Relaxed structures: P4/nmm Ta2Se(001) on F-43m ZnSe(110)

6 cells of Ta2Se(001) on 3 of ZnSe(110), with [100] along [1-1-2]; the film is strained by +2.7% and −3.2% in the plane and +0.6% along its normal. The learned potential PET-MAD placed the film on the substrate, for up to three pairs of terminations. DFT then relaxed up to 6 Å on each side of the interface, with the rest of the substrate held and the rest of the film rigid, and the same atoms of each slab alone.

The interface (54 Se, 48 Ta and 30 Zn atoms), relaxed in r2SCAN+rVV10:
132
Lattice="3.9914 5.6447 0 -7.9828 5.6447 0 0 0 51.84" pbc="T T F"
Se -3.995 4.356 6.683
Se -0.003 4.356 6.683
Se -3.995 10.001 6.683
Zn -2 3.236 7.316
Zn 1.991 3.236 7.316
Zn -2 8.88 7.316
Zn -3.991 5.633 8.752
Zn 0.001 5.633 8.752
Zn -3.991 11.277 8.752
Se -5.988 7.052 8.854
Se -1.996 7.052 8.854
Se 1.995 7.052 8.854
Se -3.991 4.252 10.808
Se 0 4.252 10.808
Se -3.991 9.897 10.808
Zn -1.994 2.833 10.852
Zn 1.997 2.833 10.852
Zn -1.994 8.478 10.852
Zn 0 0 12.822
Se -1.996 1.411 12.822
Zn -3.991 5.645 12.822
Zn 0 5.645 12.822
Se -5.987 7.056 12.822
Se -1.996 7.056 12.822
Zn -1.996 2.822 14.817
Zn 1.996 2.822 14.817
Se -3.991 4.234 14.817
Se 0 4.234 14.817
Zn -1.996 8.467 14.817
Se -3.991 9.878 14.817
Zn 0 0 16.813
Se -1.996 1.411 16.813
Zn -3.991 5.645 16.813
Zn 0 5.645 16.813
Se -5.987 7.056 16.813
Se -1.996 7.056 16.813
Zn -1.996 2.822 18.809
Zn 1.996 2.822 18.809
Se -3.991 4.234 18.809
Se 0 4.234 18.809
Zn -1.996 8.467 18.809
Se -3.991 9.878 18.809
Se -1.981 1.426 20.817
Zn -3.979 5.648 20.783
Zn -7.971 5.651 20.782
Zn 0.01 5.659 20.778
Se -5.974 7.065 20.803
Se -1.988 7.07 20.816
Se -3.975 4.202 22.765
Se 0.024 4.227 22.767
Zn -5.968 8.451 22.836
Se -3.968 9.865 22.773
Zn -1.968 2.802 22.869
Zn -1.982 8.429 22.88
Zn 0.026 0.382 24.336
Zn -3.962 6.003 24.326
Zn 0.047 6.023 24.343
Se -1.956 1.543 24.937
Se -1.968 7.138 24.93
Se -5.949 7.173 24.882
Se 0.758 2.326 27.993
Se -1.896 4.209 27.961
Se 2.759 5.141 27.964
Se -4.558 6.089 27.975
Se 0.093 7.03 27.987
Se -2.562 8.92 27.981
Ta -1.569 1.853 29.208
Ta -4.224 3.737 29.209
Ta 0.43 4.679 29.208
Ta -6.886 5.622 29.211
Ta -2.232 6.56 29.211
Ta -4.893 8.438 29.21
Ta 0.761 2.325 30.828
Ta -1.897 4.206 30.821
Ta 2.76 5.147 30.823
Ta -4.557 6.088 30.826
Ta 0.098 7.029 30.827
Ta -2.563 8.911 30.826
Ta -1.565 1.855 32.368
Ta -4.225 3.736 32.368
Ta 0.431 4.677 32.368
Ta -6.886 5.618 32.368
Ta -2.23 6.558 32.368
Ta -4.891 8.44 32.368
Ta 0.764 2.325 34.001
Ta -1.897 4.207 34.001
Ta 2.759 5.148 34.001
Ta -4.558 6.089 34.001
Ta 0.098 7.029 34.001
Ta -2.563 8.911 34.001
Se -1.564 1.852 35.221
Se -4.225 3.734 35.221
Se 0.432 4.675 35.221
Se -6.886 5.615 35.221
Se -2.229 6.556 35.221
Se -4.89 8.438 35.221
Se 0.764 2.324 38.027
Se -1.897 4.206 38.027
Se 2.76 5.147 38.027
Se -4.558 6.088 38.027
Se 0.099 7.028 38.027
Se -2.562 8.91 38.027
Ta -1.564 1.855 39.247
Ta -4.224 3.737 39.247
Ta 0.432 4.678 39.247
Ta -6.885 5.618 39.247
Ta -2.229 6.559 39.247
Ta -4.89 8.441 39.247
Ta 0.764 2.325 40.879
Ta -1.896 4.207 40.879
Ta 2.76 5.148 40.879
Ta -4.557 6.089 40.879
Ta 0.099 7.029 40.879
Ta -2.562 8.911 40.879
Ta -1.563 1.856 42.405
Ta -4.224 3.737 42.405
Ta 0.432 4.678 42.405
Ta -6.885 5.619 42.405
Ta -2.228 6.56 42.405
Ta -4.89 8.441 42.405
Ta 0.76 2.324 44.013
Ta -1.9 4.206 44.013
Ta 2.756 5.146 44.013
Ta -4.561 6.087 44.013
Ta 0.095 7.028 44.013
Ta -2.566 8.909 44.013
Se -1.567 1.856 45.228
Se -4.228 3.738 45.228
Se 0.429 4.679 45.228
Se -6.889 5.62 45.228
Se -2.232 6.56 45.228
Se -4.893 8.442 45.228

The strained slab of P4/nmm Ta2Se(001) alone (24 Se and 48 Ta atoms), relaxed in r2SCAN+rVV10:
72
Lattice="3.9914 5.6447 0 -7.9828 5.6447 0 0 0 30.24" pbc="T T F"
Se 0.789 2.309 6.454
Se -1.873 4.191 6.454
Se 2.784 5.132 6.454
Se -4.533 6.072 6.454
Se 0.123 7.013 6.454
Se -2.538 8.895 6.454
Ta -1.54 1.839 7.695
Ta -4.201 3.72 7.695
Ta 0.456 4.661 7.695
Ta -6.862 5.602 7.695
Ta -2.205 6.543 7.695
Ta -4.866 8.424 7.695
Ta 0.789 2.308 9.315
Ta -1.872 4.19 9.315
Ta 2.784 5.131 9.315
Ta -4.533 6.072 9.315
Ta 0.124 7.012 9.315
Ta -2.537 8.894 9.315
Ta -1.539 1.838 10.865
Ta -4.2 3.719 10.865
Ta 0.456 4.66 10.865
Ta -6.861 5.601 10.865
Ta -2.205 6.542 10.865
Ta -4.866 8.423 10.865
Ta 0.789 2.309 12.498
Ta -1.872 4.19 12.498
Ta 2.784 5.131 12.498
Ta -4.533 6.072 12.498
Ta 0.124 7.013 12.498
Ta -2.537 8.894 12.498
Se -1.539 1.835 13.719
Se -4.2 3.717 13.719
Se 0.457 4.658 13.719
Se -6.861 5.598 13.719
Se -2.204 6.539 13.719
Se -4.865 8.421 13.719
Se 0.789 2.308 16.524
Se -1.872 4.189 16.524
Se 2.785 5.13 16.524
Se -4.533 6.071 16.524
Se 0.124 7.011 16.524
Se -2.537 8.893 16.524
Ta -1.538 1.838 17.744
Ta -4.199 3.72 17.744
Ta 0.457 4.661 17.744
Ta -6.86 5.601 17.744
Ta -2.204 6.542 17.744
Ta -4.865 8.424 17.744
Ta 0.79 2.309 19.376
Ta -1.871 4.19 19.376
Ta 2.785 5.131 19.376
Ta -4.532 6.072 19.376
Ta 0.124 7.013 19.376
Ta -2.537 8.894 19.376
Ta -1.538 1.839 20.902
Ta -4.199 3.72 20.902
Ta 0.458 4.661 20.902
Ta -6.86 5.602 20.902
Ta -2.203 6.543 20.902
Ta -4.864 8.424 20.902
Ta 0.786 2.307 22.511
Ta -1.875 4.189 22.511
Ta 2.781 5.13 22.511
Ta -4.536 6.07 22.511
Ta 0.12 7.011 22.511
Ta -2.541 8.893 22.511
Se -1.542 1.84 23.725
Se -4.203 3.721 23.725
Se 0.454 4.662 23.725
Se -6.864 5.603 23.725
Se -2.207 6.543 23.725
Se -4.868 8.425 23.725
